Relaxed crystal structures

La7Bi3N2 (I4/mmm), relaxed in r2SCAN+rVV10:
{"group": "I4/mmm", "cell": {"a": 5.045, "c": 26.928}, "sites": [["La", "2a", 0, 0, 0], ["La", "4e", 0, 0, 0.1911], ["La", "8g", 0, 0.5, 0.0898], ["Bi", "2b", 0, 0, 0.5], ["Bi", "4e", 0, 0, 0.3182], ["N", "4e", 0, 0, 0.1016]]}

La10Sn3Bi3 (P-62m), relaxed in r2SCAN+rVV10:
{"group": "P-62m", "cell": {"a": 9.656, "c": 6.78}, "sites": [["La", "3f", 0.2568, 0, 0], ["La", "3g", 0.7418, 0, 0.5], ["La", "4h", "1/3", "2/3", 0.2447], ["Sn", "3f", 0.6154, 0, 0], ["Bi", "3g", 0.3841, 0, 0.5]]}

La10Cu2Sn3Bi3 (P-62m), relaxed in r2SCAN+rVV10:
{"group": "P-62m", "cell": {"a": 9.726, "c": 6.8}, "sites": [["La", "3f", 0.275, 0, 0], ["La", "3g", 0.7493, 0, 0.5], ["La", "4h", "1/3", "2/3", 0.2456], ["Cu", "2e", 0, 0, 0.1862], ["Sn", "3f", 0.6259, 0, 0], ["Bi", "3g", 0.3884, 0, 0.5]]}
